Relaxed structures from a DFT study of the reaction O-H* + SiMe3(NC4H8) → O-SiMe3* + pyrrolidine (first ligand exchange) on amorphous SiO2 with 4.1 OH per nm²

They can include metastable forms and reference structures, such as a clean host or a free molecule. Learned potentials proposed many of the starting structures, and made any amorphous part.

A slab (C7H29NO60Si30), relaxed in r2SCAN+rVV10 with the first 34 atoms held:
127
Lattice="12.0481 0 0 -0.1842 12.0409 0 0 0 27.5" pbc="T T F"
H 6.495 8.504 6
H 1.397 2.37 6.221
H 5.891 4.253 6.189
H 11.44 11.547 6.235
O 0.269 11.591 6.618
O 0.771 2.226 6.933
O 8.161 3.645 7.092
H 10.633 4.226 7.212
Si 6.606 3.958 7.436
Si 6.571 8.685 7.449
Si 0.771 0.764 7.654
O 7.192 10.182 7.743
H 2.94 4.14 7.884
Si 9.444 3.98 8.027
O 5.941 2.668 8.148
O 7.549 7.546 8.092
O 5.076 8.57 8.086
O 2.237 0.405 8.21
O 6.488 5.182 8.481
O 9.145 0.083 8.704
O 11.695 0.874 8.784
O 9.067 5.368 8.81
O 3.884 10.753 8.875
O 9.703 2.679 8.951
Si 7.654 6.183 8.968
Si 7.948 10.878 9
Si 3.326 0.06 9.347
Si 10.2 1.178 9.301
Si 4.285 9.267 9.312
O 8.806 9.659 9.647
O 2.968 8.441 9.835
O 6.863 11.426 10.101
O 5.329 9.28 10.562
O 2.308 11.819 10.685
Si 3.015 4.292 9.329
O 3.022 5.889 9.455
O 4.472 1.162 9.661
Si 5.367 2.513 9.668
O 4.382 3.741 9.991
O 1.803 3.591 10.15
O 7.319 6.42 10.535
Si 2.854 7.018 10.565
O 6.533 2.622 10.803
O 10.345 1.092 10.903
Si 9.196 9.47 11.214
O 1.405 6.786 11.255
O 10.684 9.993 11.486
O 11.726 3.265 11.557
O 4.134 7.027 11.576
Si 1.293 3.31 11.664
O 8.999 7.958 11.715
Si 7.106 11.488 11.706
O 9.041 3.174 11.792
Si 10.449 2.352 11.926
Si 4.963 8.398 11.91
O 7.96 0.861 12.041
Si 7.604 2.433 12.01
Si 7.658 7.075 11.967
Si 2.008 0.283 12.14
O 8.178 10.358 12.103
O 1.954 1.919 12.222
O 0.33 11.79 12.365
O 6.406 7.986 12.498
O 1.684 4.579 12.631
Si 1.164 6.132 12.723
O 5.865 11.321 12.73
O 3.972 9.259 12.847
Si 11.427 10.573 12.797
O 7.951 6.03 13.158
O 11.706 6.174 13.314
O 0.241 9.322 13.344
O 2.761 11.625 13.27
O 10.724 1.808 13.414
O 7.097 2.761 13.513
O 1.967 7.175 13.694
O 10.356 11.21 13.857
Si 3.368 10.275 13.954
Si 1.17 8.454 14.353
Si 5.95 11.274 14.383
Si 10.279 0.667 14.471
H 7.999 10.366 14.484
H 3.185 4.905 14.615
Si 8.293 6.394 14.719
O 9.725 7.168 14.743
O 8.731 0.97 14.806
H 3.455 2.493 14.843
Si 11.222 6.573 14.846
Si 7.358 1.862 14.868
O 2.285 9.491 14.878
O 7.122 10.255 14.87
O 4.566 10.679 14.941
O 6.211 0.729 14.955
H 1.105 3.087 14.981
H 7.005 8.193 15.178
O 7.134 7.264 15.414
O 0.162 7.76 15.415
C 3.428 4.551 15.617
O 8.491 5.019 15.572
C 3.145 3.054 15.726
O 11.183 0.726 15.81
H 4.469 4.808 15.817
H 9.427 4.886 15.829
O 11.224 5.283 15.802
C 1.637 3.016 15.937
H 7.615 3.688 16.06
O 7.272 2.777 16.176
H 0.088 4.855 16.181
H 1.298 2.101 16.427
H 2.129 6.16 16.361
H 10.957 1.393 16.464
H 3.663 2.63 16.591
C 2.482 5.168 16.647
N 1.319 4.223 16.763
H 10.647 3.171 17.555
H 2.988 5.267 17.613
H 11.556 1.805 18.279
C 11.309 2.866 18.371
Si 0.802 3.925 18.434
H 11.706 6.107 18.585
H 2.365 2.063 18.927
C 0.423 5.591 19.17
H 1.303 6.235 19.211
H 10.735 2.972 19.295
C 2.133 3.028 19.385
H 3.06 3.601 19.446
H 0.048 5.481 20.19
H 1.802 2.832 20.409

A slab (C7H29NO60Si30), relaxed in r2SCAN+rVV10 with the first 34 atoms held:
127
Lattice="12.0481 0 0 -0.1842 12.0409 0 0 0 27.5" pbc="T T F"
H 6.495 8.504 6
H 1.397 2.37 6.221
H 5.891 4.253 6.189
H 11.44 11.547 6.235
O 0.269 11.591 6.618
O 0.771 2.226 6.933
O 8.161 3.645 7.092
H 10.633 4.226 7.212
Si 6.606 3.958 7.436
Si 6.571 8.685 7.449
Si 0.771 0.764 7.654
O 7.192 10.182 7.743
H 2.94 4.14 7.884
Si 9.444 3.98 8.027
O 5.941 2.668 8.148
O 7.549 7.546 8.092
O 5.076 8.57 8.086
O 2.237 0.405 8.21
O 6.488 5.182 8.481
O 9.145 0.083 8.704
O 11.695 0.874 8.784
O 9.067 5.368 8.81
O 3.884 10.753 8.875
O 9.703 2.679 8.951
Si 7.654 6.183 8.968
Si 7.948 10.878 9
Si 3.326 0.06 9.347
Si 10.2 1.178 9.301
Si 4.285 9.267 9.312
O 8.806 9.659 9.647
O 2.968 8.441 9.835
O 6.863 11.426 10.101
O 5.329 9.28 10.562
O 2.308 11.819 10.685
Si 3.018 4.293 9.329
O 3.036 5.891 9.446
O 4.473 1.161 9.66
Si 5.367 2.511 9.668
O 4.382 3.738 9.993
O 1.802 3.601 10.153
O 7.318 6.42 10.535
Si 2.859 7.015 10.56
O 6.534 2.619 10.802
O 10.347 1.094 10.903
O 1.407 6.773 11.242
Si 9.196 9.469 11.214
O 10.683 9.993 11.488
O 11.725 3.269 11.559
O 4.136 7.027 11.574
Si 1.293 3.313 11.666
O 8.999 7.957 11.714
Si 7.106 11.488 11.706
O 9.04 3.174 11.793
Si 10.449 2.354 11.927
Si 4.964 8.398 11.91
O 7.961 0.859 12.044
Si 7.604 2.432 12.011
Si 7.658 7.075 11.967
Si 2.007 0.282 12.14
O 8.176 10.356 12.103
O 1.949 1.918 12.217
O 0.329 11.787 12.369
O 6.406 7.985 12.498
O 1.687 4.577 12.639
Si 1.168 6.131 12.715
O 5.863 11.321 12.729
O 3.973 9.258 12.847
Si 11.421 10.574 12.802
O 7.951 6.03 13.157
O 11.709 6.175 13.304
O 2.76 11.623 13.269
O 10.723 1.811 13.416
O 0.226 9.322 13.36
O 7.096 2.761 13.512
O 1.968 7.186 13.674
O 10.346 11.215 13.855
Si 3.366 10.273 13.953
H 3.055 3.394 14.422
Si 1.168 8.451 14.354
Si 5.948 11.273 14.381
Si 10.277 0.67 14.474
H 7.997 10.367 14.481
Si 8.294 6.392 14.719
O 9.73 7.16 14.742
O 8.732 0.98 14.815
Si 11.226 6.561 14.837
Si 7.354 1.865 14.87
O 2.284 9.489 14.878
O 7.121 10.256 14.868
O 4.564 10.679 14.94
O 6.211 0.728 14.955
H 0.904 2.842 15.178
H 7.01 8.195 15.176
O 7.139 7.266 15.414
O 0.173 7.737 15.416
H 3.616 2.152 15.539
C 3.066 3.091 15.47
O 8.484 5.016 15.572
H 2.31 5.737 15.655
O 11.191 0.717 15.806
H 4.509 4.708 15.829
H 9.419 4.871 15.82
O 11.22 5.259 15.779
C 1.625 2.957 15.994
H 7.598 3.691 16.064
O 7.253 2.78 16.175
H 0.074 4.839 16.165
C 3.676 4.204 16.321
H 11.009 1.402 16.454
C 2.485 5.125 16.545
H 1.516 2.082 16.639
N 1.325 4.213 16.761
H 4.037 3.81 17.274
H 2.606 5.806 17.39
H 10.689 3.11 17.681
H 11.743 1.79 18.277
C 11.425 2.823 18.439
Si 0.823 4.008 18.45
H 11.532 6.085 18.452
H 2.584 2.373 19.102
C 0.278 5.674 19.077
H 1.092 6.4 19.103
H 10.909 2.845 19.401
C 2.205 3.319 19.497
H 3.046 4.013 19.564
H 11.941 5.581 20.095
H 1.852 3.133 20.515

A slab (C7H29NO60Si30), relaxed in r2SCAN+rVV10 with the first 34 atoms held:
127
Lattice="12.0481 0 0 -0.1842 12.0409 0 0 0 27.5" pbc="T T F"
H 6.495 8.504 6
H 1.397 2.37 6.221
H 5.891 4.253 6.189
H 11.44 11.547 6.235
O 0.269 11.591 6.618
O 0.771 2.226 6.933
O 8.161 3.645 7.092
H 10.633 4.226 7.212
Si 6.606 3.958 7.436
Si 6.571 8.685 7.449
Si 0.771 0.764 7.654
O 7.192 10.182 7.743
H 2.94 4.14 7.884
Si 9.444 3.98 8.027
O 5.941 2.668 8.148
O 7.549 7.546 8.092
O 5.076 8.57 8.086
O 2.237 0.405 8.21
O 6.488 5.182 8.481
O 9.145 0.083 8.704
O 11.695 0.874 8.784
O 9.067 5.368 8.81
O 3.884 10.753 8.875
O 9.703 2.679 8.951
Si 7.654 6.183 8.968
Si 7.948 10.878 9
Si 3.326 0.06 9.347
Si 10.2 1.178 9.301
Si 4.285 9.267 9.312
O 8.806 9.659 9.647
O 2.968 8.441 9.835
O 6.863 11.426 10.101
O 5.329 9.28 10.562
O 2.308 11.819 10.685
Si 3.022 4.296 9.33
O 3.044 5.892 9.45
O 4.474 1.16 9.661
Si 5.37 2.51 9.669
O 4.384 3.737 9.994
O 1.805 3.609 10.158
O 7.31 6.422 10.532
Si 2.865 7.017 10.563
O 6.537 2.615 10.804
O 10.351 1.096 10.903
O 1.417 6.78 11.248
Si 9.192 9.459 11.211
O 10.683 9.983 11.465
O 11.722 3.272 11.554
O 4.141 7.03 11.578
Si 1.287 3.321 11.667
O 8.997 7.948 11.709
Si 7.109 11.487 11.706
O 9.043 3.171 11.806
Si 10.453 2.353 11.929
Si 4.971 8.399 11.913
O 7.978 0.854 12.028
Si 7.607 2.424 12.012
Si 7.659 7.063 11.969
Si 1.999 0.287 12.134
O 8.171 10.346 12.105
O 1.944 1.924 12.221
O 0.318 11.795 12.352
O 6.411 7.983 12.504
O 1.669 4.582 12.649
Si 1.151 6.141 12.718
O 5.869 11.339 12.737
Si 11.43 10.56 12.771
O 3.983 9.265 12.853
O 7.948 6.003 13.141
O 11.69 6.233 13.272
O 0.265 9.326 13.313
O 2.745 11.626 13.268
O 10.748 1.803 13.417
O 7.093 2.732 13.514
O 1.972 7.168 13.698
O 10.347 11.18 13.834
Si 3.361 10.278 13.951
Si 1.162 8.446 14.344
Si 10.288 0.647 14.443
H 2.919 3.422 14.419
H 7.939 10.261 14.38
Si 5.947 11.275 14.39
Si 8.327 6.329 14.707
O 9.706 7.197 14.705
O 8.747 0.945 14.788
Si 11.202 6.561 14.835
Si 7.381 1.851 14.876
O 2.275 9.493 14.873
O 7.104 10.235 14.863
O 4.548 10.705 14.943
O 6.23 0.721 14.991
H 6.954 8.038 15.209
H 0.809 2.701 15.315
H 3.523 2.082 15.396
C 2.992 3.033 15.435
O 7.127 7.118 15.446
O 0.139 7.779 15.399
O 8.627 4.947 15.509
H 9.609 4.874 15.706
O 11.234 5.27 15.74
O 11.226 0.766 15.769
H 2.403 5.725 15.761
H 4.53 4.543 15.864
C 1.598 2.884 16.043
H 7.743 3.663 16.047
O 7.313 2.784 16.169
H 0.459 4.677 16.235
H 11.196 11.983 16.236
C 3.671 4.063 16.334
C 2.548 5.049 16.606
N 1.309 4.197 16.742
H 1.566 2.075 16.775
H 4.015 3.6 17.262
H 2.692 5.65 17.504
H 11.326 2.088 17.842
H 10.409 3.587 17.796
H 11.778 6.308 18.237
C 11.176 3.042 18.349
Si 0.673 4.056 18.454
C 0.315 5.793 19.002
H 2.279 2.263 19.121
H 1.213 6.378 19.206
H 10.791 2.839 19.351
C 2.009 3.259 19.476
H 2.916 3.865 19.504
H 11.769 5.771 19.92
H 1.658 3.153 20.506

A slab (C7H29NO60Si30), relaxed in r2SCAN+rVV10 with the first 34 atoms held:
127
Lattice="12.0481 0 0 -0.1842 12.0409 0 0 0 27.5" pbc="T T F"
H 6.495 8.504 6
H 1.397 2.37 6.221
H 5.891 4.253 6.189
H 11.44 11.547 6.236
O 0.269 11.59 6.618
O 0.771 2.226 6.933
O 8.161 3.645 7.092
H 10.634 4.226 7.212
Si 6.606 3.958 7.436
Si 6.571 8.685 7.449
Si 0.771 0.764 7.654
O 7.192 10.182 7.744
H 2.94 4.14 7.884
Si 9.444 3.98 8.027
O 5.941 2.668 8.148
O 7.549 7.546 8.092
O 5.076 8.57 8.086
O 2.237 0.405 8.21
O 6.488 5.182 8.481
O 9.145 0.083 8.704
O 11.695 0.874 8.784
O 9.067 5.368 8.81
O 3.884 10.753 8.875
O 9.703 2.679 8.951
Si 7.654 6.183 8.968
Si 7.948 10.878 9
Si 3.326 0.06 9.346
Si 10.2 1.178 9.301
Si 4.285 9.267 9.312
O 8.806 9.659 9.647
O 2.968 8.441 9.835
O 6.863 11.426 10.101
O 5.329 9.28 10.562
O 2.308 11.819 10.685
Si 3.029 4.295 9.329
O 3.039 5.892 9.449
O 4.469 1.163 9.659
Si 5.37 2.508 9.666
O 4.393 3.743 9.996
O 1.82 3.601 10.158
O 7.319 6.42 10.535
Si 2.849 7.017 10.561
O 6.545 2.597 10.786
O 10.362 1.102 10.902
O 1.395 6.767 11.238
Si 9.186 9.467 11.219
O 11.735 3.286 11.534
O 10.661 10.016 11.519
O 4.124 7.031 11.579
Si 1.299 3.319 11.667
O 9.001 7.953 11.716
Si 7.108 11.495 11.703
O 9.044 3.182 11.766
Si 10.457 2.376 11.909
Si 4.968 8.396 11.91
O 7.996 0.851 12.034
Si 7.618 2.422 11.993
Si 7.664 7.062 11.974
Si 2.003 0.286 12.139
O 8.149 10.338 12.106
O 1.957 1.924 12.224
O 0.322 11.805 12.377
O 6.403 7.968 12.501
O 1.688 4.585 12.645
Si 1.148 6.135 12.718
O 5.857 11.356 12.72
Si 11.392 10.615 12.829
O 3.987 9.26 12.855
O 7.952 6.01 13.154
O 11.698 6.164 13.326
O 2.758 11.624 13.268
O 10.738 1.861 13.404
O 0.195 9.367 13.407
O 7.084 2.754 13.473
H 3.994 5.379 13.494
O 1.946 7.21 13.659
O 10.319 11.281 13.875
Si 3.375 10.279 13.954
H 5.612 5.116 14.144
H 4.589 2.897 14.403
C 4.546 5.108 14.389
Si 1.152 8.467 14.36
H 8.003 10.396 14.425
Si 5.96 11.309 14.37
Si 10.281 0.76 14.486
Si 8.295 6.321 14.738
O 9.712 7.139 14.75
O 6.221 0.76 14.949
O 8.743 1.057 14.864
Si 7.35 1.942 14.899
H 3.062 3.636 14.928
C 4.149 3.747 14.924
Si 11.211 6.563 14.858
O 2.29 9.491 14.877
O 7.143 10.298 14.85
O 4.578 10.697 14.933
H 7.09 8.191 15.153
O 7.153 7.259 15.405
O 0.167 7.739 15.42
H 4.718 6.994 15.507
O 8.53 4.985 15.577
C 4.263 6.008 15.587
H 3.184 6.125 15.722
O 11.263 0.954 15.763
H 2.675 1.257 15.831
H 7.913 4.18 15.792
O 11.312 5.287 15.841
H 10.448 4.857 15.965
O 7.167 2.955 16.087
H 5.645 3.336 16.316
N 4.653 3.754 16.353
H 4.191 0.643 16.503
H 11.007 0.55 16.593
C 3.268 1.17 16.745
C 4.864 5.214 16.734
H 1.459 3.905 16.839
H 5.94 5.376 16.809
H 2.698 0.546 17.44
Si 3.599 2.816 17.521
H 4.409 5.419 17.702
C 2.037 3.792 17.759
H 2.204 4.788 18.174
H 1.397 3.255 18.465
H 5.598 2.225 18.822
C 4.635 2.684 19.057
H 4.828 3.657 19.512
H 4.138 2.062 19.804

A slab (C3H20O60Si30), relaxed in r2SCAN+rVV10 with the first 34 atoms held:
113
Lattice="12.0481 0 0 -0.1842 12.0409 0 0 0 27.5" pbc="T T F"
H 6.495 8.504 6
H 1.397 2.37 6.221
H 5.891 4.253 6.189
H 11.44 11.547 6.235
O 0.269 11.591 6.618
O 0.771 2.226 6.933
O 8.161 3.645 7.092
H 10.633 4.226 7.212
Si 6.606 3.958 7.436
Si 6.571 8.685 7.449
Si 0.771 0.764 7.654
O 7.192 10.182 7.743
H 2.94 4.14 7.884
Si 9.444 3.98 8.027
O 5.941 2.668 8.148
O 7.549 7.546 8.092
O 5.076 8.57 8.086
O 2.237 0.405 8.21
O 6.488 5.182 8.481
O 9.145 0.083 8.704
O 11.695 0.874 8.784
O 9.067 5.368 8.81
O 3.884 10.753 8.875
O 9.703 2.679 8.951
Si 7.654 6.183 8.968
Si 7.948 10.878 9
Si 3.326 0.06 9.347
Si 10.2 1.178 9.301
Si 4.285 9.267 9.312
O 8.806 9.659 9.647
O 2.968 8.441 9.835
O 6.863 11.426 10.101
O 5.329 9.28 10.562
O 2.308 11.819 10.685
Si 3.013 4.294 9.332
O 2.998 5.889 9.472
O 4.47 1.165 9.662
Si 5.368 2.515 9.672
O 4.385 3.748 9.987
O 1.806 3.585 10.155
O 7.319 6.417 10.536
Si 2.846 7.024 10.58
O 6.529 2.623 10.816
O 10.359 1.093 10.901
Si 9.202 9.468 11.211
O 1.405 6.799 11.298
O 10.697 9.978 11.475
O 11.733 3.277 11.569
O 4.132 7.033 11.582
Si 1.301 3.312 11.672
O 9.003 7.955 11.71
Si 7.115 11.489 11.705
O 9.05 3.178 11.776
Si 10.455 2.355 11.921
Si 4.962 8.405 11.912
O 7.975 0.86 12.031
Si 7.616 2.432 12.012
Si 7.655 7.083 11.964
Si 2.012 0.282 12.14
O 8.187 10.358 12.098
O 1.952 1.916 12.223
O 0.338 11.78 12.372
O 6.408 8.001 12.488
O 1.702 4.576 12.642
O 5.875 11.328 12.732
Si 1.186 6.123 12.762
O 3.97 9.266 12.848
Si 11.434 10.558 12.79
O 7.937 6.056 13.173
O 0.254 9.306 13.334
O 2.769 11.636 13.273
O 10.725 1.808 13.408
O 11.728 6.129 13.386
O 7.155 2.751 13.53
O 1.975 7.172 13.736
O 10.353 11.188 13.84
Si 3.379 10.288 13.956
Si 1.185 8.465 14.366
Si 5.966 11.285 14.384
Si 10.325 0.652 14.47
H 8.032 10.425 14.533
Si 8.235 6.485 14.727
O 9.701 7.213 14.742
O 8.774 0.919 14.822
Si 7.422 1.845 14.882
H 0.474 3.314 14.879
Si 11.193 6.639 14.856
O 2.289 9.515 14.884
O 7.14 10.261 14.863
O 4.581 10.689 14.938
O 6.252 0.733 14.962
H 1.901 2.324 15.072
H 7.037 8.37 15.132
O 7.109 7.429 15.358
O 0.152 7.793 15.425
C 1.123 2.853 15.63
O 8.35 5.14 15.639
O 11.267 0.743 15.754
O 11.092 5.389 15.9
H 11.838 4.795 16.023
H 9.253 4.99 15.966
H 7.57 3.709 16.055
O 7.374 2.76 16.186
H 1.636 3.635 16.2
Si 0.173 1.676 16.731
H 1.752 12.005 16.907
H 10.308 3.12 17.371
C 1.337 0.539 17.618
C 11.102 2.591 17.903
H 0.612 11.872 18.248
H 2.026 1.097 18.256
H 11.646 3.318 18.51
H 10.614 1.891 18.585

A slab (C3H20O60Si30), relaxed in r2SCAN+rVV10 with the first 34 atoms held:
113
Lattice="12.0481 0 0 -0.1842 12.0409 0 0 0 27.5" pbc="T T F"
H 6.495 8.504 6
H 1.397 2.37 6.221
H 5.891 4.253 6.189
H 11.44 11.547 6.235
O 0.269 11.591 6.618
O 0.771 2.226 6.933
O 8.161 3.645 7.092
H 10.633 4.226 7.212
Si 6.606 3.958 7.436
Si 6.571 8.685 7.449
Si 0.771 0.764 7.654
O 7.192 10.182 7.743
H 2.94 4.14 7.884
Si 9.444 3.98 8.027
O 5.941 2.668 8.148
O 7.549 7.546 8.092
O 5.076 8.57 8.086
O 2.237 0.405 8.21
O 6.488 5.182 8.481
O 9.145 0.083 8.704
O 11.695 0.874 8.784
O 9.067 5.368 8.81
O 3.884 10.753 8.875
O 9.703 2.679 8.951
Si 7.654 6.183 8.968
Si 7.948 10.878 9
Si 3.326 0.06 9.347
Si 10.2 1.178 9.301
Si 4.285 9.267 9.312
O 8.806 9.659 9.647
O 2.968 8.441 9.835
O 6.863 11.426 10.101
O 5.329 9.28 10.562
O 2.308 11.819 10.685
Si 3.01 4.29 9.332
O 2.993 5.885 9.473
O 4.472 1.165 9.662
Si 5.367 2.515 9.671
O 4.383 3.747 9.988
O 1.804 3.575 10.152
O 7.316 6.416 10.535
Si 2.845 7.023 10.578
O 6.532 2.626 10.811
O 10.354 1.09 10.902
Si 9.202 9.467 11.21
O 1.404 6.807 11.295
O 10.698 9.972 11.476
O 11.732 3.266 11.573
O 4.133 7.03 11.578
Si 1.301 3.306 11.671
O 8.999 7.955 11.71
Si 7.113 11.488 11.705
O 9.052 3.173 11.789
Si 10.456 2.346 11.928
Si 4.96 8.403 11.911
O 7.969 0.86 12.034
Si 7.613 2.433 12.011
Si 7.652 7.083 11.963
Si 2.014 0.28 12.143
O 8.19 10.361 12.1
O 1.953 1.913 12.226
O 0.337 11.776 12.364
O 6.407 8.002 12.488
O 1.7 4.578 12.629
O 5.874 11.324 12.732
Si 1.178 6.122 12.753
O 3.969 9.26 12.85
Si 11.444 10.55 12.786
O 7.93 6.052 13.17
O 0.264 9.299 13.329
O 2.768 11.623 13.27
O 10.727 1.793 13.416
O 11.716 6.141 13.36
O 7.137 2.754 13.525
O 1.972 7.156 13.74
O 10.366 11.178 13.843
Si 3.375 10.279 13.959
Si 1.185 8.454 14.367
Si 5.96 11.281 14.383
Si 10.309 0.633 14.467
H 8.023 10.406 14.509
Si 8.24 6.485 14.719
O 9.706 7.208 14.724
O 8.762 0.926 14.813
Si 11.197 6.622 14.846
Si 7.406 1.847 14.873
O 2.293 9.497 14.887
O 7.137 10.261 14.864
O 4.579 10.682 14.94
O 6.241 0.731 14.962
H 0.644 2.864 14.975
H 7.033 8.363 15.133
H 1.945 4.016 15.29
O 7.115 7.424 15.362
O 0.147 7.784 15.423
O 8.362 5.14 15.634
O 11.249 0.661 15.78
C 1.187 3.388 15.765
H 9.275 4.988 15.927
O 11.156 5.363 15.855
H 7.575 3.712 16.044
O 7.379 2.763 16.18
H 11.135 1.367 16.419
H 1.716 2.634 16.355
Si 0.059 4.398 16.837
H 10.087 2.933 17.123
H 1.707 6.132 17.438
C 10.868 3.355 17.767
C 1.021 5.486 17.99
H 11.347 2.537 18.312
H 10.343 3.959 18.511
H 0.362 6.126 18.579
H 1.617 4.887 18.683

A slab (C3H20O60Si30), relaxed in r2SCAN+rVV10 with the first 34 atoms held:
113
Lattice="12.0481 0 0 -0.1842 12.0409 0 0 0 27.5" pbc="T T F"
H 6.495 8.504 6
H 1.397 2.37 6.221
H 5.891 4.253 6.189
H 11.44 11.547 6.235
O 0.269 11.591 6.618
O 0.771 2.226 6.933
O 8.161 3.645 7.092
H 10.633 4.226 7.212
Si 6.606 3.958 7.436
Si 6.571 8.685 7.449
Si 0.771 0.764 7.654
O 7.192 10.182 7.743
H 2.94 4.14 7.884
Si 9.444 3.98 8.027
O 5.941 2.668 8.148
O 7.549 7.546 8.092
O 5.076 8.57 8.086
O 2.237 0.405 8.21
O 6.488 5.182 8.481
O 9.145 0.083 8.704
O 11.695 0.874 8.784
O 9.067 5.368 8.81
O 3.884 10.753 8.875
O 9.703 2.679 8.951
Si 7.654 6.183 8.968
Si 7.948 10.878 9
Si 3.326 0.06 9.347
Si 10.2 1.178 9.301
Si 4.285 9.267 9.312
O 8.806 9.659 9.647
O 2.968 8.441 9.835
O 6.863 11.426 10.101
O 5.329 9.28 10.562
O 2.308 11.819 10.685
Si 3.015 4.295 9.329
O 3.014 5.891 9.453
O 4.471 1.165 9.661
Si 5.366 2.516 9.669
O 4.383 3.747 9.987
O 1.807 3.595 10.158
O 7.323 6.418 10.537
Si 2.854 7.018 10.567
O 6.532 2.633 10.803
O 10.351 1.095 10.902
Si 9.198 9.475 11.215
O 1.409 6.779 11.271
O 10.686 9.991 11.501
O 11.729 3.275 11.551
O 4.136 7.026 11.573
Si 1.297 3.306 11.67
O 9 7.962 11.715
Si 7.107 11.494 11.704
O 9.045 3.181 11.784
Si 10.453 2.359 11.919
Si 4.961 8.399 11.909
O 7.96 0.868 12.024
Si 7.607 2.44 12.007
Si 7.656 7.084 11.966
Si 2.012 0.277 12.143
O 8.182 10.366 12.103
O 1.948 1.912 12.219
O 0.339 11.774 12.375
O 6.407 7.998 12.49
O 1.689 4.567 12.65
Si 1.18 6.118 12.737
O 5.867 11.325 12.729
O 3.965 9.254 12.844
Si 11.426 10.569 12.816
O 7.942 6.057 13.175
O 11.714 6.136 13.339
O 2.767 11.619 13.271
O 10.735 1.823 13.408
O 0.224 9.307 13.373
O 7.113 2.763 13.513
O 1.965 7.167 13.711
O 10.369 11.219 13.88
Si 3.373 10.272 13.955
Si 1.175 8.446 14.37
Si 5.952 11.284 14.381
Si 10.298 0.695 14.478
H 8.016 10.429 14.485
Si 8.236 6.47 14.734
O 8.727 0.929 14.761
Si 11.198 6.594 14.829
O 9.709 7.183 14.764
Si 7.378 1.852 14.861
O 2.287 9.491 14.882
O 7.142 10.278 14.864
O 4.576 10.669 14.938
O 6.212 0.737 14.953
H 7.035 8.357 15.13
O 7.116 7.421 15.369
O 0.158 7.736 15.424
O 8.336 5.122 15.641
O 11.168 0.897 15.802
H 11.819 4.645 15.831
O 11.112 5.294 15.817
H 9.245 4.929 15.923
H 7.547 3.701 16.058
O 7.342 2.752 16.177
H 11.59 10.051 16.784
H 1.005 11.017 17.008
H 8.804 11.259 17.292
Si 11.201 0.339 17.373
C 0 10.835 17.394
H 8.83 0.885 17.847
C 9.269 12.032 17.911
H 0.932 1.924 18.035
H 11.375 2.612 18.32
C 11.969 1.698 18.381
H 0.102 10.437 18.407
H 9.245 11.679 18.945
H -0.013 1.419 19.435

A slab (C3H20O60Si30), relaxed in r2SCAN+rVV10 with the first 34 atoms held:
113
Lattice="12.0481 0 0 -0.1842 12.0409 0 0 0 27.5" pbc="T T F"
H 6.495 8.504 6
H 1.397 2.37 6.221
H 5.891 4.253 6.189
H 11.44 11.547 6.236
O 0.269 11.59 6.618
O 0.771 2.226 6.933
O 8.161 3.645 7.092
H 10.634 4.226 7.212
Si 6.606 3.958 7.436
Si 6.571 8.685 7.449
Si 0.771 0.764 7.654
O 7.192 10.182 7.744
H 2.94 4.14 7.884
Si 9.444 3.98 8.027
O 5.941 2.668 8.148
O 7.549 7.546 8.092
O 5.076 8.57 8.086
O 2.237 0.405 8.21
O 6.488 5.182 8.481
O 9.145 0.083 8.704
O 11.695 0.874 8.784
O 9.067 5.368 8.81
O 3.884 10.753 8.875
O 9.703 2.679 8.951
Si 7.654 6.183 8.968
Si 7.948 10.878 9
Si 3.326 0.06 9.346
Si 10.2 1.178 9.301
Si 4.285 9.267 9.312
O 8.806 9.659 9.647
O 2.968 8.441 9.835
O 6.863 11.426 10.101
O 5.329 9.28 10.562
O 2.308 11.819 10.685
Si 3.014 4.294 9.331
O 3.001 5.889 9.47
O 4.471 1.165 9.662
Si 5.368 2.515 9.672
O 4.385 3.748 9.988
O 1.806 3.587 10.155
O 7.32 6.418 10.536
Si 2.848 7.023 10.578
O 6.529 2.624 10.816
O 10.358 1.093 10.901
Si 9.202 9.468 11.211
O 1.407 6.796 11.295
O 10.696 9.978 11.476
O 11.733 3.276 11.568
O 4.133 7.032 11.581
Si 1.301 3.311 11.671
O 9.003 7.955 11.711
Si 7.115 11.489 11.705
O 9.05 3.178 11.775
Si 10.455 2.355 11.921
Si 4.962 8.404 11.912
O 7.973 0.86 12.03
Si 7.616 2.433 12.012
Si 7.655 7.083 11.965
Si 2.011 0.282 12.14
O 8.187 10.359 12.098
O 1.952 1.916 12.222
O 0.337 11.78 12.371
O 6.408 8.001 12.488
O 1.702 4.575 12.643
O 5.875 11.327 12.732
Si 1.186 6.123 12.76
O 3.968 9.265 12.847
Si 11.434 10.558 12.79
O 7.936 6.054 13.172
O 0.253 9.305 13.334
O 2.768 11.635 13.273
O 10.725 1.809 13.408
O 11.727 6.131 13.379
O 7.154 2.752 13.53
O 1.975 7.17 13.734
O 10.356 11.19 13.843
Si 3.378 10.286 13.955
Si 1.184 8.463 14.365
Si 5.964 11.285 14.385
Si 10.324 0.654 14.471
H 8.033 10.437 14.558
Si 8.235 6.479 14.727
O 9.701 7.208 14.741
O 8.77 0.914 14.817
Si 7.42 1.843 14.88
H 0.511 3.291 14.9
Si 11.193 6.635 14.851
O 2.288 9.513 14.884
O 7.136 10.262 14.868
O 4.579 10.689 14.938
O 6.247 0.734 14.96
H 1.933 2.292 15.089
H 7.034 8.362 15.132
O 7.108 7.422 15.36
O 0.151 7.789 15.423
C 1.157 2.822 15.648
O 8.352 5.135 15.637
O 11.258 0.749 15.759
O 11.094 5.381 15.891
H 11.847 4.799 16.03
H 9.255 4.981 15.959
H 7.574 3.705 16.057
O 7.375 2.756 16.187
H 1.669 3.599 16.225
Si 0.191 1.648 16.739
H 1.725 11.928 16.878
H 10.38 3.145 17.421
C 1.334 0.469 17.601
C 11.152 2.568 17.935
H 2.045 0.997 18.241
H 0.592 11.81 18.226
H 10.637 1.865 18.595
H 11.723 3.254 18.565
